Relaxed structures: Im-3m W(110) on Cmcm CrB(010)

12 cells of W(110) on 10 of CrB(010), with [1-11] along [10-1]; the film is strained by +0.8% and −1.3% in the plane and +0.4% along its normal. The learned potential PET-MAD placed the film on the substrate, for up to three pairs of terminations. DFT then relaxed up to 6 Å on each side of the interface, with the rest of the substrate held and the rest of the film rigid, and the same atoms of each slab alone.

The interface (B60Cr60W72), relaxed in r2SCAN+rVV10:
192
Lattice="-5.7972 5.8094 0 -8.6958 -5.8094 0 0 0 38.4" pbc="T T F"
B -9.418 -2.905 7.545
B -6.52 -2.905 7.545
B -12.317 0 7.545
B -9.418 0 7.545
B -6.52 0 7.545
B -3.621 0 7.545
B -0.722 0 7.545
B -9.418 2.905 7.545
B -6.52 2.905 7.545
B -3.621 2.905 7.545
Cr -7.969 -4.357 7.896
Cr -10.868 -1.452 7.896
Cr -7.969 -1.452 7.896
Cr -5.07 -1.453 7.896
Cr -10.868 1.452 7.896
Cr -7.969 1.452 7.896
Cr -5.07 1.452 7.896
Cr -2.172 1.452 7.896
Cr -7.969 4.357 7.896
Cr -5.07 4.357 7.896
Cr -9.42 -2.906 9.622
Cr -6.522 -2.906 9.622
Cr -12.319 -0.002 9.622
Cr -9.42 -0.002 9.622
Cr -6.522 -0.002 9.622
Cr -3.623 -0.002 9.622
Cr -0.725 -0.002 9.622
Cr -9.42 2.903 9.622
Cr -6.522 2.903 9.622
Cr -3.623 2.903 9.622
B -7.972 -4.358 10.173
B -10.87 -1.454 10.173
B -7.971 -1.454 10.173
B -5.073 -1.454 10.173
B -10.87 1.451 10.173
B -7.972 1.451 10.173
B -5.073 1.451 10.173
B -2.174 1.451 10.173
B -7.971 4.356 10.173
B -5.073 4.356 10.173
B -9.421 -4.357 11.231
B -6.522 -4.357 11.231
B -12.32 -1.453 11.231
B -9.421 -1.453 11.231
B -6.522 -1.453 11.231
B -3.624 -1.453 11.231
B -9.421 1.452 11.231
B -6.522 1.452 11.231
B -3.624 1.452 11.231
B -6.522 4.357 11.231
Cr -10.87 -2.905 11.848
Cr -7.971 -2.905 11.848
Cr -5.073 -2.905 11.848
Cr -13.768 0 11.848
Cr -10.87 0 11.848
Cr -7.971 0 11.848
Cr -5.073 0 11.848
Cr -2.174 0 11.848
Cr -7.971 2.905 11.848
Cr -5.073 2.905 11.848
Cr -6.528 -1.459 13.441
Cr -9.425 -4.367 13.498
Cr -12.324 -1.459 13.498
Cr -9.44 -1.466 13.466
Cr -3.609 -1.445 13.451
Cr -12.328 1.429 13.488
Cr -9.428 1.443 13.466
Cr -6.511 1.464 13.475
Cr -3.619 1.464 13.496
Cr -6.511 4.362 13.489
B -10.876 -2.915 14.134
B -7.978 -2.934 14.095
B -5.08 -2.925 14.067
B -13.768 -0.005 14.143
B -10.875 -0.012 14.117
B -7.974 0.001 14.07
B -5.068 0.021 14.078
B -2.17 0.011 14.12
B -7.965 2.907 14.089
B -5.072 2.907 14.138
B -9.423 -2.921 15.136
B -6.523 -2.921 15.101
B -9.415 -0.011 15.109
B -6.523 0.001 15.081
B -3.627 0.008 15.12
B -9.427 2.903 15.069
B -6.529 2.913 15.14
B -12.316 -0.017 15.157
B -0.723 0 15.158
B -3.627 2.904 15.162
Cr -7.969 -1.47 15.634
Cr -5.077 -1.452 15.604
Cr -2.181 -1.447 15.709
Cr -10.869 1.446 15.743
Cr -7.971 1.45 15.698
Cr -7.966 -4.365 15.808
Cr -10.864 -1.463 15.757
Cr -5.082 1.446 15.785
Cr -2.18 1.446 15.819
Cr -5.075 4.354 15.789
Cr -6.53 -0.052 17.326
Cr -9.471 2.915 17.269
Cr -9.431 -2.925 17.428
Cr -6.489 -2.88 17.393
Cr -9.342 -0.007 17.388
Cr -3.642 -0.01 17.414
Cr -12.247 0.018 17.469
Cr -0.712 -0.002 17.459
Cr -6.607 2.89 17.454
Cr -3.668 2.876 17.469
B -7.96 -1.493 17.611
B -5.075 -1.444 17.566
B -2.261 -1.49 17.785
B -7.992 1.448 17.84
B -10.8 -1.427 17.87
B -5.096 4.339 17.926
B -10.784 1.479 17.99
B -7.913 -4.349 18.141
B -5.166 1.41 18.092
B -2.199 1.432 18.197
W -8.157 -1.799 19.709
W -5.012 -1.331 19.666
W -6.927 0.682 19.719
W -8.797 2.579 19.691
W -6.263 -3.782 19.79
W -11.271 -2.341 19.8
W -1.868 -0.798 19.785
W -13.306 -0.324 19.81
W -10.217 0.076 19.765
W -5.625 3.04 19.804
W -9.364 -4.212 19.884
W -3.781 1.093 19.858
W -9.719 -2.037 22.035
W -6.586 -1.555 21.985
W -3.448 -1.095 22.01
W -11.66 -0.122 22.045
W -8.521 0.377 21.983
W -5.384 0.845 22.027
W -10.447 2.312 21.988
W -7.312 2.797 22.015
W -7.787 -3.974 22.058
W -2.238 1.339 22.079
W -4.167 3.284 22.064
W -6.104 5.204 22.059
W -9.36 -4.226 24.278
W -6.216 -3.739 24.258
W -11.292 -2.29 24.274
W -8.15 -1.799 24.256
W -5.02 -1.327 24.252
W -1.884 -0.843 24.267
W -13.226 -0.352 24.273
W -10.083 0.134 24.258
W -6.955 0.612 24.251
W -3.816 1.092 24.271
W -8.883 2.547 24.252
W -5.747 3.03 24.267
W -7.793 -3.985 26.502
W -9.726 -2.049 26.502
W -6.585 -1.565 26.502
W -3.445 -1.081 26.502
W -11.658 -0.113 26.502
W -8.518 0.372 26.502
W -5.378 0.856 26.502
W -2.238 1.34 26.502
W -10.45 2.308 26.502
W -7.31 2.792 26.502
W -4.17 3.276 26.502
W -6.102 5.213 26.502
W -9.36 -4.229 28.735
W -6.22 -3.745 28.735
W -11.293 -2.292 28.735
W -8.152 -1.808 28.735
W -5.012 -1.324 28.735
W -1.872 -0.84 28.735
W -13.225 -0.356 28.735
W -10.085 0.128 28.735
W -6.945 0.612 28.735
W -3.804 1.096 28.735
W -8.877 2.549 28.735
W -5.737 3.033 28.735
W -7.783 -3.989 30.893
W -9.716 -2.052 30.893
W -6.575 -1.568 30.893
W -3.435 -1.084 30.893
W -11.648 -0.116 30.893
W -8.508 0.368 30.893
W -5.368 0.853 30.893
W -2.228 1.337 30.893
W -10.44 2.305 30.893
W -7.3 2.789 30.893
W -4.16 3.273 30.893
W -6.092 5.21 30.893

The strained slab of Im-3m W(110) alone (W72), relaxed in r2SCAN+rVV10:
72
Lattice="-5.7972 5.8094 0 -8.6958 -5.8094 0 0 0 25.6" pbc="T T F"
W -9.375 -4.264 7.27
W -6.235 -3.78 7.27
W -11.307 -2.327 7.27
W -8.167 -1.843 7.27
W -5.027 -1.359 7.27
W -1.887 -0.875 7.27
W -13.239 -0.39 7.27
W -10.099 0.094 7.27
W -6.959 0.578 7.27
W -3.819 1.062 7.27
W -8.892 2.514 7.27
W -5.751 2.998 7.27
W -7.806 -4.022 9.435
W -9.738 -2.086 9.435
W -6.598 -1.602 9.435
W -3.458 -1.118 9.435
W -11.671 -0.15 9.435
W -8.531 0.335 9.435
W -5.391 0.819 9.435
W -2.25 1.303 9.435
W -10.463 2.271 9.435
W -7.323 2.755 9.435
W -4.183 3.239 9.435
W -6.115 5.176 9.435
W -9.377 -4.264 11.69
W -6.237 -3.78 11.69
W -11.309 -2.328 11.69
W -8.169 -1.844 11.69
W -5.029 -1.36 11.69
W -1.889 -0.876 11.69
W -13.242 -0.391 11.69
W -10.101 0.093 11.69
W -6.961 0.577 11.69
W -3.821 1.061 11.69
W -8.894 2.513 11.69
W -5.754 2.997 11.69
W -7.807 -4.022 13.923
W -9.74 -2.085 13.923
W -6.6 -1.601 13.923
W -3.459 -1.117 13.923
W -11.672 -0.149 13.923
W -8.532 0.335 13.923
W -5.392 0.819 13.923
W -2.252 1.303 13.923
W -10.464 2.272 13.923
W -7.324 2.756 13.923
W -4.184 3.24 13.923
W -6.117 5.176 13.923
W -9.374 -4.266 16.155
W -6.234 -3.781 16.155
W -11.307 -2.329 16.155
W -8.166 -1.845 16.155
W -5.026 -1.361 16.155
W -1.886 -0.877 16.155
W -13.239 -0.393 16.155
W -10.099 0.091 16.155
W -6.959 0.576 16.155
W -3.818 1.06 16.155
W -8.891 2.512 16.155
W -5.751 2.996 16.155
W -7.797 -4.025 18.314
W -9.73 -2.089 18.314
W -6.59 -1.604 18.314
W -3.449 -1.12 18.314
W -11.662 -0.152 18.314
W -8.522 0.332 18.314
W -5.382 0.816 18.314
W -2.242 1.3 18.314
W -10.454 2.268 18.314
W -7.314 2.752 18.314
W -4.174 3.237 18.314
W -6.106 5.173 18.314

The interface (B60Cr60W72), relaxed in r2SCAN+rVV10:
192
Lattice="-5.7972 5.8094 0 -8.6958 -5.8094 0 0 0 38.4" pbc="T T F"
Cr -9.421 -2.906 7.628
Cr -6.523 -2.906 7.628
Cr -12.32 -0.002 7.628
Cr -9.421 -0.002 7.628
Cr -6.523 -0.002 7.628
Cr -3.624 -0.002 7.628
Cr -0.726 -0.002 7.628
Cr -9.421 2.903 7.628
Cr -6.523 2.903 7.628
Cr -3.624 2.903 7.628
B -7.971 -4.359 8.058
B -10.869 -1.455 8.058
B -7.971 -1.455 8.058
B -5.072 -1.455 8.058
B -10.869 1.45 8.058
B -7.971 1.45 8.058
B -2.173 1.45 8.058
B -5.072 1.45 8.058
B -7.971 4.355 8.058
B -5.072 4.355 8.058
B -9.421 -4.357 9.143
B -6.522 -4.357 9.143
B -12.319 -1.452 9.143
B -9.421 -1.452 9.143
B -6.522 -1.452 9.143
B -3.623 -1.453 9.143
B -9.421 1.452 9.143
B -6.522 1.452 9.143
B -3.623 1.452 9.143
B -6.522 4.357 9.143
Cr -10.869 -2.903 9.789
Cr -7.97 -2.903 9.789
Cr -5.072 -2.903 9.789
Cr -13.767 0.002 9.789
Cr -10.869 0.002 9.789
Cr -7.97 0.002 9.789
Cr -5.071 0.002 9.789
Cr -2.173 0.002 9.789
Cr -7.97 2.907 9.789
Cr -5.071 2.907 9.789
Cr -9.419 -4.356 11.393
Cr -6.521 -4.357 11.393
Cr -12.318 -1.452 11.393
Cr -9.419 -1.452 11.393
Cr -6.521 -1.452 11.393
Cr -3.622 -1.452 11.393
Cr -9.419 1.453 11.393
Cr -6.521 1.453 11.393
Cr -3.622 1.453 11.393
Cr -6.521 4.357 11.393
B -10.87 -2.905 12.016
B -7.971 -2.905 12.016
B -5.073 -2.905 12.016
B -13.768 0 12.016
B -10.87 0 12.016
B -7.971 0 12.016
B -5.073 0 12.016
B -2.174 0 12.016
B -7.971 2.905 12.016
B -5.073 2.905 12.016
B -9.421 -2.905 13.032
B -6.522 -2.905 13.032
B -12.319 0 13.032
B -9.421 0 13.032
B -6.522 0 13.032
B -3.623 0 13.032
B -0.725 0 13.032
B -9.421 2.905 13.032
B -6.522 2.905 13.032
B -3.623 2.905 13.032
Cr -7.972 -4.356 13.653
Cr -10.871 -1.453 13.665
Cr -7.971 -1.451 13.665
Cr -5.076 -1.452 13.662
Cr -2.174 -1.452 13.661
Cr -10.868 1.452 13.654
Cr -7.97 1.451 13.666
Cr -5.072 1.453 13.673
Cr -2.176 1.454 13.664
Cr -5.069 4.357 13.662
Cr -9.421 -2.905 15.275
Cr -6.526 -2.9 15.26
Cr -12.314 -0.004 15.262
Cr -9.424 0.001 15.278
Cr -6.54 0.008 15.292
Cr -3.636 0.01 15.283
Cr -0.727 -0.004 15.263
Cr -9.415 2.906 15.266
Cr -6.508 2.893 15.286
Cr -3.607 2.898 15.29
B -7.973 -4.363 15.886
B -7.977 -1.458 15.935
B -10.866 -1.447 15.939
B -5.081 -1.45 15.915
B -2.178 1.442 15.943
B -10.868 1.462 15.894
B -7.97 4.356 15.912
B -5.063 4.356 15.918
B -7.967 1.46 15.954
B -5.073 1.452 15.974
B -6.522 -4.353 16.942
B -6.537 -1.459 16.949
B -3.63 -1.452 16.932
B -6.511 4.357 16.935
B -9.42 -4.373 16.952
B -9.423 -1.454 16.963
B -12.305 -1.444 16.952
B -3.62 1.44 16.993
B -9.422 1.468 16.956
B -6.525 1.461 17
Cr -7.94 -2.958 17.496
Cr -10.782 -2.902 17.538
Cr -5.064 -2.915 17.477
Cr -13.778 0.023 17.473
Cr -8.064 -0.016 17.543
Cr -2.183 -0.021 17.511
Cr -10.914 0.051 17.505
Cr -7.956 2.926 17.522
Cr -5.13 -0.029 17.551
Cr -5.005 2.936 17.553
W -6.513 -4.314 19.509
W -9.589 -4.766 19.561
W -9.223 1.961 19.583
W -5.329 -1.876 19.696
W -2.159 -1.403 19.717
W -13.483 -0.939 19.704
W -4.032 0.553 19.689
W -6.082 2.452 19.71
W -11.638 -2.852 19.79
W -8.473 -2.322 19.767
W -10.331 -0.482 19.783
W -7.17 0.058 19.781
W -8.07 -4.545 21.883
W -6.856 -2.14 21.941
W -3.724 -1.651 21.92
W -11.955 -0.664 21.947
W -2.501 0.788 21.919
W -10.744 1.737 21.887
W -7.616 2.218 21.927
W -6.394 4.656 21.922
W -10.006 -2.627 21.965
W -8.8 -0.18 21.967
W -5.641 0.296 21.955
W -4.472 2.707 21.96
W -9.642 -4.794 24.172
W -6.508 -4.307 24.169
W -11.58 -2.855 24.177
W -8.433 -2.375 24.17
W -5.294 -1.893 24.164
W -2.16 -1.402 24.159
W -13.518 -0.913 24.165
W -10.377 -0.431 24.172
W -7.231 0.048 24.178
W -4.087 0.532 24.174
W -9.17 1.988 24.172
W -6.029 2.472 24.174
W -8.077 -4.549 26.408
W -10.009 -2.613 26.408
W -6.869 -2.129 26.408
W -3.729 -1.645 26.408
W -11.942 -0.676 26.408
W -8.802 -0.192 26.408
W -5.662 0.292 26.408
W -2.521 0.776 26.408
W -10.734 1.744 26.408
W -7.594 2.228 26.408
W -4.454 2.712 26.408
W -6.386 4.649 26.408
W -9.644 -4.793 28.641
W -6.504 -4.309 28.641
W -11.576 -2.856 28.641
W -8.436 -2.372 28.641
W -5.296 -1.888 28.641
W -2.156 -1.404 28.641
W -13.509 -0.92 28.641
W -10.368 -0.436 28.641
W -7.228 0.048 28.641
W -4.088 0.532 28.641
W -9.161 1.985 28.641
W -6.021 2.469 28.641
W -8.067 -4.553 30.799
W -9.999 -2.616 30.799
W -6.859 -2.132 30.799
W -3.719 -1.648 30.799
W -11.932 -0.68 30.799
W -8.792 -0.196 30.799
W -5.651 0.289 30.799
W -2.511 0.773 30.799
W -10.724 1.741 30.799
W -7.584 2.225 30.799
W -4.444 2.709 30.799
W -6.376 4.646 30.799
